Relaxed point defects in AcOH (F-43m)

Each is one defect in a periodic cell, named by the atoms that it adds and removes. Nearby atoms may have rearranged, and its site needn't be the most stable one. Unless it was free, the lattice is the bulk crystal's, which may come from another functional.

One O vacancy (Ac16H16O15, charge +2), loosely relaxed in r2SCAN:
47
Lattice="-5.9031 5.9031 -5.9031 5.9031 5.9031 -5.9031 -5.9031 -5.9031 -5.9031" pbc="T T T"
H -4.426 7.379 -13.543
O -7.347 1.537 -13.317
O -4.36 4.398 -13.256
H -7.315 4.488 -13.345
Ac -5.904 0.024 -11.786
Ac -2.949 2.924 -11.785
Ac -5.877 5.929 -11.813
Ac -2.976 8.829 -11.813
O -1.504 10.298 -10.395
O -7.348 -1.507 -10.272
H -10.329 -1.211 -10.333
H -7.641 1.476 -10.334
O -4.428 1.475 -10.334
H -1.211 1.476 -10.334
H -4.426 4.426 -10.335
O -1.505 4.458 -10.273
O -4.425 7.378 -10.334
H -1.474 7.378 -10.334
Ac -2.948 0.025 -8.887
Ac -5.905 2.925 -8.886
Ac -2.974 5.928 -8.858
Ac 0.027 8.856 -8.886
Ac -8.698 -0.156 -8.704
Ac -0.155 3.109 -8.702
O -4.362 -1.446 -7.413
O -7.349 1.413 -7.352
H -4.426 1.475 -7.384
O -1.505 1.537 -7.353
O -4.49 4.396 -7.414
O 1.411 4.457 -7.354
H 1.477 7.379 -7.381
H -7.318 -1.533 -7.323
H -1.534 4.485 -7.325
H -4.426 -4.426 -7.114
Ac -2.793 -2.793 -6.068
Ac -6.064 5.74 -6.071
Ac -5.876 -0.002 -5.883
Ac -2.975 2.953 -5.883
O -1.445 -1.446 -4.493
H -4.425 -1.736 -4.432
O -4.426 1.476 -4.431
H -1.475 1.476 -4.431
H 1.477 4.429 -4.431
Ac -2.975 -0.002 -2.983
Ac 0.028 2.925 -2.957
H -1.536 -1.536 -1.539
O -1.505 1.416 -1.512

One O vacancy (Ac16H16O15, charge +1, atomic moments summing to 0.2 μB), relaxed in r2SCAN:
47
Lattice="-5.9031 5.9031 -5.9031 5.9031 5.9031 -5.9031 -5.9031 -5.9031 -5.9031" pbc="T T T"
O -7.368 1.515 -13.297
O -4.383 4.416 -13.276
Ac -8.76 3.044 -11.902
Ac -5.904 0.013 -11.798
Ac -2.953 2.936 -11.797
Ac -5.888 5.916 -11.814
Ac -2.963 8.841 -11.814
O -1.486 10.319 -10.372
O -7.367 -1.489 -10.295
H -10.329 -1.377 -10.334
H -7.473 1.476 -10.335
O -4.428 1.473 -10.333
H -1.378 1.477 -10.336
H -4.426 4.429 -10.334
O -1.486 4.437 -10.296
O -4.424 7.377 -10.336
H -1.476 7.38 -10.334
Ac -2.95 0.013 -8.872
Ac -5.903 2.938 -8.873
Ac -2.963 5.916 -8.859
Ac 0.016 8.855 -8.875
Ac -8.76 -0.091 -8.769
Ac -0.091 3.043 -8.77
H 1.477 1.476 -7.477
H -7.348 -1.507 -7.352
O -4.386 -1.468 -7.392
H -1.44 -1.439 -7.419
O -7.366 1.434 -7.37
H -4.426 1.476 -7.384
O -1.485 1.517 -7.371
H -7.414 4.391 -7.421
O -4.467 4.419 -7.392
O 1.432 4.438 -7.371
H 1.478 7.38 -7.385
H -4.426 -4.425 -7.284
H -1.505 4.46 -7.35
Ac -5.887 -0.001 -5.893
Ac -2.966 2.953 -5.895
O -1.463 -1.464 -4.47
H -4.427 -1.574 -4.433
O -4.424 1.474 -4.429
H -1.475 1.476 -4.431
H 1.477 4.427 -4.431
Ac -2.962 -0.003 -2.967
Ac 0.017 2.935 -2.958
O -1.484 1.439 -1.489
Ac -0.095 -0.094 -0.097

One H vacancy (Ac16H15O16, charge +1), relaxed in r2SCAN:
47
Lattice="-5.9031 5.9031 -5.9031 5.9031 5.9031 -5.9031 -5.9031 -5.9031 -5.9031" pbc="T T T"
O -4.428 4.425 -13.284
Ac -11.749 0.054 -11.763
Ac -2.943 2.948 -11.817
H -10.318 -1.465 -10.323
H -7.368 1.463 -10.347
O -4.438 1.483 -10.327
H -1.472 1.487 -10.324
H -4.414 4.418 -10.348
O -1.474 4.427 -10.334
O -4.42 7.384 -10.338
H -1.486 7.368 -10.324
Ac -8.852 0.004 -8.853
Ac -2.945 -0.009 -8.866
Ac -5.855 2.899 -8.914
Ac -2.957 5.89 -8.851
Ac 2.893 5.955 -8.911
Ac -0.013 8.862 -8.862
Ac 0.001 2.959 -8.848
H -4.419 -4.415 -7.372
H -7.379 -1.476 -7.383
O -4.43 -1.476 -7.384
H -1.476 -1.476 -7.384
H -4.414 1.462 -7.391
O -1.48 1.475 -7.381
H 1.462 1.465 -7.376
O -7.383 1.565 -7.383
O -4.519 4.423 -7.383
H -1.48 4.428 -7.386
O 1.564 4.427 -7.379
O -1.48 7.378 -7.383
H 1.462 7.393 -7.395
Ac -2.942 -2.94 -5.906
Ac -5.912 0.004 -5.918
Ac -0.01 -0.01 -5.905
Ac 2.897 2.9 -5.853
Ac -2.956 2.962 -5.915
Ac 0.003 5.897 -5.918
O 4.429 4.429 -4.525
O -4.438 -4.43 -4.439
H -4.443 -1.465 -4.445
O -4.421 1.471 -4.424
H -1.484 1.492 -4.446
O -1.476 4.43 -4.43
H 1.462 4.415 -4.418
O -1.478 -1.473 -4.342
Ac -0.012 2.946 -2.949
O -1.479 1.385 -1.478

One H vacancy (Ac16H15O16, charge -1), relaxed in r2SCAN:
47
Lattice="-5.9031 5.9031 -5.9031 5.9031 5.9031 -5.9031 -5.9031 -5.9031 -5.9031" pbc="T T T"
O -7.381 4.424 -16.162
O -4.429 4.426 -13.282
Ac -2.951 2.948 -11.812
H -7.392 1.476 -10.335
O -4.417 1.461 -10.349
H -1.488 1.473 -10.338
O 1.483 1.491 -10.318
H -4.431 4.436 -10.333
O -1.477 4.427 -10.332
O -4.44 7.363 -10.316
H -1.466 7.381 -10.337
Ac -8.861 -0.001 -8.862
Ac -2.955 0.001 -8.859
Ac -0.005 2.948 -8.863
Ac -2.952 5.904 -8.863
Ac -0.002 8.853 -8.859
Ac -5.938 2.981 -8.832
O -7.374 -4.358 -7.391
H -7.381 -1.473 -7.382
O -4.429 -1.475 -7.38
H -1.477 -1.475 -7.38
O -7.383 1.417 -7.388
H -4.43 1.479 -7.379
O -1.477 1.478 -7.379
H 1.477 1.479 -7.392
O -4.383 4.429 -7.384
H -1.478 4.428 -7.385
O 1.427 4.424 -7.387
O -1.479 7.376 -7.379
H 1.477 7.376 -7.378
Ac -2.956 -2.954 -5.906
Ac -5.903 0.002 -5.908
Ac 0.002 0.001 -5.906
Ac -2.953 2.948 -5.907
Ac 2.986 2.987 -5.94
Ac -5.937 5.868 -5.949
Ac 0.002 5.906 -5.908
O -1.479 -1.477 -4.483
H -4.427 -1.483 -4.432
O -4.442 1.494 -4.446
H -1.467 1.476 -4.431
H -4.432 4.423 -4.433
O -1.479 4.431 -4.437
H 1.476 4.431 -4.435
Ac 0.001 2.956 -2.963
Ac -2.921 -0.031 -2.925
H 1.472 1.474 -1.483

One Ac vacancy (Ac15H16O16, charge -3), relaxed in r2SCAN:
47
Lattice="-5.9031 5.9031 -5.9031 5.9031 5.9031 -5.9031 -5.9031 -5.9031 -5.9031" pbc="T T T"
O -7.368 1.454 -13.259
H -4.474 1.462 -13.266
O -4.449 4.45 -13.271
H -4.438 7.365 -13.231
Ac -2.932 2.935 -11.828
Ac -2.932 8.87 -11.789
O -7.364 -1.452 -10.353
O -4.434 1.456 -10.35
H -4.439 4.445 -10.38
O -1.454 4.437 -10.35
H -4.475 -1.458 -10.346
H -7.326 1.46 -10.345
H -1.531 1.535 -10.271
H -1.456 7.328 -10.348
O -10.014 1.787 -10.018
O -1.783 10.016 -10.02
Ac -8.868 0.016 -8.87
Ac -2.93 -0.02 -8.874
Ac 0.023 2.94 -8.871
Ac -0.016 8.865 -8.867
Ac -5.881 2.967 -8.846
Ac -2.969 5.886 -8.842
O -4.109 4.112 -7.693
O -4.448 -1.463 -7.359
H -7.362 -1.423 -7.363
H -4.44 1.428 -7.361
O -7.353 1.468 -7.358
O -1.452 1.457 -7.372
H -7.429 4.373 -7.434
H -1.426 4.442 -7.363
O 1.468 4.449 -7.357
H -4.37 7.435 -7.435
H -1.458 -1.458 -7.328
Ac -2.968 -2.964 -5.888
Ac -5.904 -0.003 -5.905
Ac -0.001 0.001 -5.908
Ac -2.965 2.966 -5.921
Ac 0.006 5.905 -5.907
H -1.456 1.459 -4.481
O -1.454 -1.453 -4.438
H -4.439 -1.424 -4.443
O -4.449 1.466 -4.45
O 1.454 1.455 -4.439
H -4.369 4.371 -4.372
Ac -2.934 0.02 -2.938
Ac -0.017 2.939 -2.941
O -1.787 1.789 -1.791

One Ac vacancy (Ac15H16O16, charge -2, atomic moments summing to 0.7 μB), relaxed in r2SCAN:
47
Lattice="-5.9031 5.9031 -5.9031 5.9031 5.9031 -5.9031 -5.9031 -5.9031 -5.9031" pbc="T T T"
H -10.29 1.509 -13.313
H -4.471 1.464 -13.269
O -4.443 4.442 -13.272
H -1.459 4.475 -13.26
H -4.44 7.359 -13.235
Ac -2.94 2.946 -11.824
Ac -5.9 5.904 -11.808
Ac -2.94 8.857 -11.788
H -4.438 4.448 -10.379
H -1.458 7.332 -10.35
H -10.288 -1.506 -10.299
O -7.362 -1.458 -10.346
H -7.326 1.465 -10.343
O -4.44 1.46 -10.346
H -1.515 1.511 -10.296
O -7.36 4.442 -10.34
O -1.457 4.439 -10.342
O -10.034 1.768 -10.038
O -1.768 10.034 -10.036
Ac -8.861 0.015 -8.861
Ac -2.939 -0.015 -8.863
Ac 0.019 2.933 -8.873
Ac -2.957 5.883 -8.852
Ac -0.013 8.87 -8.872
Ac -5.916 -2.961 -8.842
Ac -5.886 2.964 -8.845
O -4.128 4.124 -7.684
O -4.441 -1.466 -7.363
H -4.44 1.429 -7.356
O -7.359 1.469 -7.366
O -1.458 1.462 -7.366
H -1.429 4.442 -7.366
O 1.471 4.443 -7.361
H 4.395 4.398 -7.41
O -1.465 7.362 -7.362
H -1.458 -1.451 -7.333
Ac -2.958 -2.956 -5.887
Ac -5.903 0 -5.905
Ac -2.958 2.96 -5.922
Ac 0.003 5.904 -5.907
H -1.459 1.457 -4.477
H -4.439 -1.426 -4.447
O -4.44 1.464 -4.442
O 1.461 1.463 -4.435
H 1.429 4.441 -4.44
Ac -2.943 0.02 -2.95
O -1.773 1.78 -1.782

One interstitial O atom (Ac16H16O17, charge -2), relaxed in r2SCAN:
49
Lattice="-5.9031 5.9031 -5.9031 5.9031 5.9031 -5.9031 -5.9031 -5.9031 -5.9031" pbc="T T T"
O -1.489 1.487 -13.278
O -4.415 4.412 -13.28
Ac -0.024 0.02 -11.79
Ac -8.856 2.946 -11.81
Ac -5.881 5.877 -11.791
Ac -2.953 8.851 -11.814
Ac -2.953 2.949 -11.646
O -1.359 4.542 -10.454
O -4.544 1.358 -10.45
H -1.422 1.418 -10.391
H -4.48 4.477 -10.388
H -4.421 -1.478 -10.327
O -1.488 -1.471 -10.32
H -7.38 1.481 -10.327
O 1.464 1.483 -10.322
O -7.371 4.412 -10.323
H 1.476 4.419 -10.328
O -4.416 7.366 -10.322
H -1.483 7.377 -10.328
Ac -8.855 -0.001 -8.861
Ac -2.951 0.164 -8.859
Ac -5.733 2.949 -8.859
Ac -0.177 2.949 -8.859
O -2.943 2.952 -8.851
Ac -2.951 5.73 -8.859
Ac 0 8.85 -8.861
H -7.386 -1.485 -7.386
O -4.415 -1.471 -7.393
H -1.482 -1.479 -7.387
O -7.37 1.485 -7.393
H 1.477 1.479 -7.388
H -7.382 4.419 -7.388
O 1.468 4.416 -7.39
H -4.422 7.378 -7.388
O -1.487 7.368 -7.393
H 1.483 7.385 -7.385
H -4.484 1.418 -7.329
O -1.358 1.354 -7.266
O -4.547 4.542 -7.267
H -1.418 4.485 -7.325
Ac -2.951 2.949 -6.081
Ac -5.88 0.019 -5.931
Ac -0.022 5.879 -5.929
O -4.415 1.485 -4.439
H -1.483 1.479 -4.431
H -4.422 4.419 -4.431
O -1.487 4.412 -4.437
Ac -2.952 -0.005 -2.957
Ac 0.001 2.947 -2.958

One interstitial O atom (Ac16H16O17, charge -1, atomic moments summing to 0.9 μB), loosely relaxed in r2SCAN:
49
Lattice="-5.9031 5.9031 -5.9031 5.9031 5.9031 -5.9031 -5.9031 -5.9031 -5.9031" pbc="T T T"
Ac -2.969 5.889 -14.749
O -7.379 1.47 -13.271
H -4.432 1.471 -13.265
H -7.393 4.408 -13.286
O -4.446 4.421 -13.28
H -1.48 4.42 -13.269
Ac -8.866 2.933 -11.804
Ac -0.005 11.785 -11.802
Ac -2.964 2.937 -11.716
O -4.505 1.394 -10.352
H -1.422 1.378 -10.391
H -4.535 4.495 -10.403
O -1.36 4.536 -10.441
O -10.332 1.457 -10.332
H -7.394 1.478 -10.322
H 1.46 4.419 -10.328
H -1.482 7.363 -10.327
O -1.495 10.305 -10.318
H 1.476 10.317 -10.319
O -2.642 3.25 -9.169
Ac -2.945 0.027 -8.867
Ac -5.868 2.954 -8.867
Ac -0.096 2.933 -8.842
Ac -2.964 5.803 -8.847
Ac 2.944 5.892 -8.847
Ac -0.01 8.841 -8.848
O -4.42 -1.473 -7.39
O -7.372 1.481 -7.391
H -4.401 1.501 -7.408
H 1.457 1.471 -7.381
O 1.476 4.427 -7.366
H 4.409 4.413 -7.384
H -4.432 7.36 -7.378
O 4.427 7.36 -7.375
O -1.455 1.395 -7.307
O -4.501 4.441 -7.309
H -1.416 4.489 -7.281
Ac -5.872 0.032 -5.945
Ac -0.012 -0.012 -5.895
Ac 2.934 2.935 -5.9
Ac -2.944 2.953 -5.939
Ac -0.011 5.888 -5.894
O -1.497 -1.497 -4.415
O -4.42 1.48 -4.438
H -1.49 1.474 -4.417
O 1.46 1.472 -4.423
O -1.497 4.407 -4.409
H 1.479 4.41 -4.419
Ac -0.013 2.936 -2.944

One interstitial H atom (Ac16H17O16, charge +1), loosely relaxed in r2SCAN:
49
Lattice="-5.9031 5.9031 -5.9031 5.9031 5.9031 -5.9031 -5.9031 -5.9031 -5.9031" pbc="T T T"
H -4.422 4.46 -16.222
Ac -5.879 2.955 -14.748
O -7.361 1.472 -13.252
O -4.402 4.508 -13.316
O -1.468 7.432 -13.261
H -4.399 1.523 -13.221
H -7.323 4.379 -13.185
Ac -2.878 3.152 -11.972
Ac -0.014 0.032 -11.774
Ac 0.024 5.95 -11.775
Ac -8.845 2.933 -11.742
O -1.465 4.473 -10.359
O -1.46 -1.461 -10.259
O -7.358 -1.447 -10.341
H -4.398 -1.416 -10.286
H -7.285 1.504 -10.301
O -4.352 1.514 -10.296
H -1.814 1.53 -10.277
O 1.428 1.505 -10.3
H -4.398 4.416 -10.327
H 1.484 4.444 -10.292
H -1.467 7.404 -10.308
O 1.494 7.405 -10.309
H -3.366 1.573 -10.235
Ac -5.883 -2.938 -8.851
Ac -8.842 0.062 -8.88
Ac -5.917 3.027 -8.778
Ac -0.03 2.978 -8.837
Ac -2.944 5.937 -8.832
Ac 2.951 5.927 -8.838
Ac -2.877 -0.158 -8.655
O -7.365 -4.361 -7.365
H -7.321 -1.376 -7.429
H -4.398 1.481 -7.393
H 1.482 1.515 -7.36
H -1.482 4.433 -7.369
O 1.45 4.431 -7.371
H -4.421 -4.417 -7.348
O -4.401 -1.507 -7.301
O -1.46 1.451 -7.334
O -4.457 4.477 -7.334
H 4.418 4.471 -7.338
Ac 0.023 0.029 -5.857
Ac -2.946 2.979 -5.876
Ac 2.957 2.971 -5.879
Ac 0.002 5.884 -5.929
O -1.468 -1.455 -4.369
H -1.464 1.5 -4.404
O 1.491 1.502 -4.403

One interstitial H atom (Ac16H17O16, charge -1), relaxed in r2SCAN:
49
Lattice="-5.9031 5.9031 -5.9031 5.9031 5.9031 -5.9031 -5.9031 -5.9031 -5.9031" pbc="T T T"
O -1.489 1.487 -13.278
H -7.381 4.42 -13.288
O -4.417 4.413 -13.276
H -4.423 7.377 -13.288
Ac -0.015 0.012 -11.8
Ac -5.89 5.888 -11.795
Ac -2.952 2.95 -11.733
O -4.519 1.387 -10.425
O -1.389 4.517 -10.426
O -1.487 -1.467 -10.318
H -7.382 1.477 -10.331
H -1.465 1.463 -10.343
O 1.465 1.483 -10.318
O -7.371 4.408 -10.323
H -4.438 4.435 -10.346
O -4.413 7.368 -10.323
H -1.481 7.38 -10.33
Ac -8.854 -0.006 -8.86
Ac -2.954 0.077 -8.861
Ac -5.826 2.949 -8.856
Ac -0.081 2.95 -8.86
H -2.951 2.953 -8.851
Ac -2.95 5.82 -8.857
Ac 0.001 8.85 -8.862
H -7.383 -1.479 -7.388
O -4.415 -1.471 -7.397
O -7.372 1.487 -7.394
H -4.435 1.463 -7.372
H -1.467 4.435 -7.373
O 1.469 4.412 -7.396
H 4.421 4.423 -7.383
H -4.423 7.382 -7.385
O -1.487 7.37 -7.392
H 1.478 7.382 -7.386
O -1.382 1.381 -7.296
O -4.518 4.515 -7.29
Ac -2.95 2.947 -5.991
Ac -2.957 -2.957 -5.908
Ac -5.889 0.01 -5.923
Ac 2.953 2.953 -5.908
Ac -0.013 5.885 -5.924
H -4.423 -1.48 -4.428
O -4.415 1.484 -4.44
H -1.481 1.477 -4.427
H -4.424 4.423 -4.425
O -1.487 4.412 -4.44
H 1.48 4.421 -4.426
Ac -2.949 -0.005 -2.96
Ac 0 2.946 -2.96

One interstitial Ac atom (Ac17H16O16, charge +3), relaxed in r2SCAN:
49
Lattice="-5.9031 5.9031 -5.9031 5.9031 5.9031 -5.9031 -5.9031 -5.9031 -5.9031" pbc="T T T"
H -4.452 4.448 -16.218
O -7.373 1.512 -13.284
H -7.355 4.407 -13.258
O -4.433 4.427 -13.319
H -4.409 7.354 -13.264
O -1.514 7.373 -13.282
Ac -2.948 2.95 -12.096
Ac -8.853 2.949 -11.812
Ac -0.012 5.895 -11.806
Ac -2.949 8.851 -11.812
H -7.399 1.449 -10.362
H -1.452 7.395 -10.358
O -7.375 -1.473 -10.296
O -10.29 1.467 -10.339
O -4.387 1.525 -10.285
H -1.507 1.504 -10.305
H -4.398 4.397 -10.305
O -1.517 4.374 -10.281
O 1.472 7.367 -10.299
O -1.472 10.29 -10.336
Ac -2.955 -0.287 -8.863
Ac -8.856 -0.004 -8.856
Ac -6.189 2.949 -8.858
Ac -2.953 2.949 -8.859
Ac 0.285 2.943 -8.858
Ac -2.948 6.185 -8.863
Ac 0.004 8.851 -8.864
H -4.454 -4.412 -7.358
H -7.356 -1.454 -7.398
O -4.431 -1.513 -7.376
H -4.392 1.505 -7.413
O -1.523 1.522 -7.431
O -4.382 4.377 -7.428
H -1.505 4.399 -7.409
O 1.512 4.428 -7.379
H 4.408 4.447 -7.361
H 1.448 7.351 -7.397
Ac -0.009 0.007 -5.916
Ac -5.9 5.893 -5.915
Ac 0.002 5.905 -5.905
Ac -2.951 2.947 -5.621
H -4.406 -1.453 -4.458
H 1.451 4.408 -4.453
O -1.513 -1.474 -4.435
H -1.453 1.448 -4.413
O 1.473 1.51 -4.436
Ac -2.948 -0.002 -2.955
Ac 0.004 2.95 -2.958
O -1.469 1.472 -1.519

One interstitial Ac atom (Ac17H16O16, charge +2, atomic moments summing to 0.4 μB), loosely relaxed in r2SCAN:
49
Lattice="-5.9031 5.9031 -5.9031 5.9031 5.9031 -5.9031 -5.9031 -5.9031 -5.9031" pbc="T T T"
H -4.451 4.448 -16.213
O -7.371 1.518 -13.284
H -7.36 4.397 -13.262
O -4.51 4.507 -13.251
H -4.399 7.36 -13.265
O -1.522 7.368 -13.284
Ac -2.955 2.947 -12.142
Ac -5.882 0.015 -11.807
Ac -0.02 5.882 -11.802
Ac -2.951 8.852 -11.808
O -7.298 -1.396 -10.373
H -7.411 1.457 -10.356
O 1.396 7.296 -10.368
H -1.458 7.404 -10.357
O -10.28 1.46 -10.332
O -4.403 1.507 -10.282
H -1.502 1.498 -10.293
H -4.398 4.402 -10.293
O -1.506 4.388 -10.285
O -1.464 10.28 -10.331
Ac -2.953 -0.296 -8.862
Ac -8.852 -0.047 -8.856
Ac -2.953 2.948 -8.859
Ac 0.294 2.948 -8.862
Ac -6.197 2.95 -8.857
Ac -2.949 6.192 -8.862
Ac 0.04 8.85 -8.858
H -4.445 -4.402 -7.359
H -7.36 -1.457 -7.409
O -4.438 -1.523 -7.383
H -4.396 1.5 -7.426
O -1.505 1.506 -7.433
O -4.397 4.393 -7.428
H -1.505 4.402 -7.422
O 1.524 4.433 -7.384
H 4.397 4.439 -7.364
H 1.457 7.359 -7.405
Ac -2.954 -2.954 -5.909
Ac -0.022 0.019 -5.915
Ac -5.886 5.883 -5.916
Ac -2.948 2.946 -5.579
H -4.396 -1.462 -4.452
H 1.459 4.397 -4.452
O -1.523 -1.469 -4.43
H -1.457 1.452 -4.406
O 1.465 1.519 -4.428
Ac -2.949 0.039 -2.957
Ac -0.043 2.951 -2.959
O -1.395 1.395 -1.45

O in place of one H atom (Ac16H15O17, charge -1), relaxed in r2SCAN:
48
Lattice="-5.9031 5.9031 -5.9031 5.9031 5.9031 -5.9031 -5.9031 -5.9031 -5.9031" pbc="T T T"
O -4.428 4.425 -13.284
Ac -5.907 0.007 -11.805
Ac -2.955 2.952 -11.804
O -4.41 1.455 -10.354
O -1.477 -1.476 -10.257
H -7.387 1.485 -10.323
H -1.485 1.466 -10.344
H -4.438 4.435 -10.325
O -1.475 4.429 -10.333
O -4.443 7.358 -10.317
H -1.47 7.387 -10.344
Ac -8.863 -0.003 -8.866
Ac -2.959 0.006 -8.857
Ac -0.004 2.943 -8.867
Ac -2.952 5.907 -8.864
Ac 0.006 8.846 -8.86
Ac -5.957 3.003 -8.808
O -7.381 -4.351 -7.382
H -7.379 -1.476 -7.381
O -4.43 -1.479 -7.384
H -1.477 -1.476 -7.385
O -7.38 1.396 -7.382
H -4.437 1.485 -7.375
O -1.477 1.475 -7.382
H 1.486 1.486 -7.392
O -4.348 4.425 -7.381
H -1.476 4.427 -7.385
O 1.393 4.427 -7.381
O -1.477 7.38 -7.383
H 1.483 7.37 -7.378
Ac 3.004 3.005 -5.961
Ac -2.955 -2.955 -5.911
Ac -5.898 -0.002 -5.905
Ac 0.004 0.005 -5.91
Ac -2.95 2.945 -5.903
O -1.475 -1.475 -4.512
O -4.444 1.492 -4.451
O -4.411 -4.409 -4.415
H -4.417 -1.484 -4.42
H -1.467 1.467 -4.42
H -4.437 4.42 -4.441
O -1.477 4.427 -4.429
H 1.485 4.432 -4.442
Ac 0.004 2.949 -2.966
Ac -2.901 -0.054 -2.904
O -1.477 -1.477 -1.482
H 1.466 1.465 -1.488
Ac -0.052 -0.052 -0.058

O in place of one Ac atom (Ac15H16O17, charge -3), loosely relaxed in r2SCAN:
48
Lattice="-5.9031 5.9031 -5.9031 5.9031 5.9031 -5.9031 -5.9031 -5.9031 -5.9031" pbc="T T T"
Ac -5.923 2.962 -14.764
Ac -2.985 5.915 -14.769
O -1.788 1.794 -13.585
H -4.476 1.466 -13.257
O -4.455 4.439 -13.265
H -1.471 4.477 -13.257
O -1.48 7.361 -13.272
Ac -2.945 2.924 -11.819
Ac -0.019 5.896 -11.801
H -4.458 4.449 -10.368
H -4.472 -1.463 -10.339
O -4.445 1.449 -10.344
H -7.342 1.452 -10.343
H -1.527 1.503 -10.296
O -1.474 4.426 -10.342
H 1.444 4.473 -10.344
H -1.469 7.339 -10.345
O 1.448 7.367 -10.345
H 1.488 10.292 -10.297
O -1.788 -1.784 -9.998
O 1.785 1.794 -10.002
Ac -2.944 -0.019 -8.863
Ac 0.007 2.934 -8.863
Ac -5.929 -2.961 -8.836
Ac -5.895 2.974 -8.826
Ac -2.984 5.883 -8.836
Ac 2.965 5.909 -8.825
O -4.118 4.123 -7.673
O -4.461 -1.467 -7.352
H -4.453 1.437 -7.355
O -1.466 1.452 -7.366
H -1.438 4.437 -7.355
O 1.446 4.436 -7.36
O -1.484 7.358 -7.361
H -1.479 -1.46 -7.324
H 1.456 1.464 -7.333
O 4.534 4.54 -7.259
H -6.69 5.106 -6.725
Ac -2.988 -2.975 -5.886
Ac -0.014 -0.011 -5.9
Ac -2.981 2.961 -5.917
Ac 2.967 2.978 -5.885
Ac -0.021 5.901 -5.9
H -1.474 1.465 -4.456
O -1.485 -1.481 -4.441
O 1.442 1.454 -4.424
O -1.486 4.439 -4.442
H 1.49 1.494 -1.499

H in place of one O atom (Ac16H17O15, charge +1), relaxed in r2SCAN:
48
Lattice="-5.9031 5.9031 -5.9031 5.9031 5.9031 -5.9031 -5.9031 -5.9031 -5.9031" pbc="T T T"
H -4.425 7.378 -13.372
O -7.371 1.504 -13.293
O -4.393 4.422 -13.281
H -10.329 1.475 -13.2
Ac -8.775 3.028 -11.889
Ac -5.902 0.01 -11.8
Ac -2.951 2.94 -11.801
Ac -5.891 5.913 -11.81
Ac -2.963 8.842 -11.809
O -7.369 4.432 -10.364
O -1.48 10.322 -10.364
O -7.372 -1.484 -10.304
H -10.327 -1.391 -10.332
H -10.33 1.474 -10.336
H -7.46 1.476 -10.333
O -4.424 1.473 -10.336
H -1.391 1.475 -10.333
H -4.426 4.427 -10.333
O -1.48 4.433 -10.304
O -4.426 7.377 -10.334
H -1.474 7.379 -10.334
Ac -2.95 0.01 -8.872
Ac -5.898 2.936 -8.873
Ac -2.961 5.913 -8.859
Ac 0.015 8.852 -8.872
Ac -8.78 -0.075 -8.786
Ac -0.073 3.026 -8.785
H -7.356 -1.498 -7.36
O -4.394 -1.471 -7.389
H -1.454 -1.452 -7.407
O -7.373 1.444 -7.376
H -4.427 1.477 -7.382
O -1.48 1.506 -7.376
H -7.396 4.406 -7.405
O -4.459 4.422 -7.388
H -1.495 4.447 -7.363
O 1.443 4.432 -7.376
H 1.477 7.379 -7.382
Ac -5.891 -0.001 -5.897
Ac -2.962 2.951 -5.898
H -4.427 -1.56 -4.429
O -4.426 1.474 -4.432
H -1.473 1.477 -4.43
H 1.477 4.427 -4.43
Ac -2.963 -0.001 -2.971
Ac 0.013 2.938 -2.957
O -1.483 1.446 -1.488
Ac -0.078 -0.076 -0.083

H in place of one O atom (Ac16H17O15, charge +2, atomic moments summing to 0.7 μB), relaxed in r2SCAN:
48
Lattice="-5.9031 5.9031 -5.9031 5.9031 5.9031 -5.9031 -5.9031 -5.9031 -5.9031" pbc="T T T"
H -4.426 7.378 -13.402
O -7.361 1.51 -13.294
O -4.379 4.417 -13.279
H -10.327 1.476 -13.162
Ac -5.899 0.01 -11.798
Ac -2.954 2.943 -11.799
Ac -2.961 8.839 -11.808
O -7.362 4.432 -10.376
O -7.364 -1.485 -10.298
H -10.327 -1.356 -10.332
H -10.328 1.477 -10.337
H -7.485 1.479 -10.333
O -4.425 1.475 -10.329
H -1.367 1.474 -10.331
H -4.423 4.429 -10.337
O -1.49 4.434 -10.295
H -1.475 7.376 -10.335
O 1.477 7.375 -10.328
Ac -2.949 0.009 -8.866
Ac -5.901 2.941 -8.865
Ac -2.964 5.922 -8.864
Ac 0.014 8.852 -8.877
Ac -8.765 -0.095 -8.769
Ac -0.087 3.045 -8.769
O -4.384 -1.468 -7.396
H -1.444 -1.439 -7.419
O -7.366 1.433 -7.374
H -4.426 1.476 -7.38
O -1.487 1.517 -7.375
H -7.417 4.385 -7.425
O -4.466 4.417 -7.392
O 1.428 4.436 -7.374
H -1.505 4.459 -7.351
O 4.411 7.342 -7.391
H 1.476 7.379 -7.385
H -7.341 -1.512 -7.345
Ac -2.855 -2.854 -6.011
Ac -5.995 5.808 -6.009
Ac -5.889 0.005 -5.89
Ac 0.013 0.016 -5.903
Ac -2.966 2.941 -5.888
O 4.417 4.42 -4.472
H -4.426 -1.593 -4.43
H -1.474 1.479 -4.432
O 1.477 1.477 -4.433
H 1.474 4.423 -4.434
Ac -2.96 -0.003 -2.974
Ac 0.013 2.931 -2.961

H in place of one Ac atom (Ac15H17O16, charge -2), loosely relaxed in r2SCAN:
48
Lattice="-5.9031 5.9031 -5.9031 5.9031 5.9031 -5.9031 -5.9031 -5.9031 -5.9031" pbc="T T T"
H -4.385 4.382 -16.173
Ac -5.939 2.985 -14.778
Ac -2.997 5.936 -14.754
O -7.488 1.46 -13.251
H -4.506 1.476 -13.264
O -4.468 4.458 -13.258
H -1.486 4.489 -13.265
O -1.454 7.372 -13.25
Ac -5.927 0.008 -11.81
Ac -2.95 2.928 -11.825
H -4.447 4.435 -10.372
H -1.45 7.327 -10.358
O 1.439 7.375 -10.353
O -7.373 -1.464 -10.33
H -4.498 -1.437 -10.349
H -7.332 1.471 -10.32
O -4.455 1.455 -10.349
H -1.546 1.538 -10.266
O -1.47 4.45 -10.334
H 1.457 4.491 -10.323
O -1.792 -1.771 -10.023
Ac -6.001 -2.906 -8.899
Ac -2.935 -0.016 -8.875
Ac 0.021 2.931 -8.852
Ac -2.905 5.833 -8.901
Ac -5.889 2.962 -8.822
Ac 2.95 5.936 -8.825
O -7.677 -4.115 -7.681
O -4.167 4.199 -7.642
H -4.442 1.421 -7.366
O -1.463 1.458 -7.358
H -1.44 4.435 -7.363
H 4.369 4.39 -7.421
O -4.467 -1.589 -7.347
H -1.459 -1.441 -7.307
H 1.459 1.475 -7.298
O 1.454 4.464 -7.342
H -4.861 6.072 -6.952
H -4.921 6.852 -6.926
Ac -5.901 -0.009 -5.908
Ac -0.002 0.014 -5.891
Ac -2.991 2.967 -5.919
Ac 2.967 2.98 -5.875
Ac -2.919 -2.903 -5.812
H -1.488 1.469 -4.475
O -1.474 -1.468 -4.44
O 1.447 1.456 -4.319
O -4.133 -4.116 -4.136
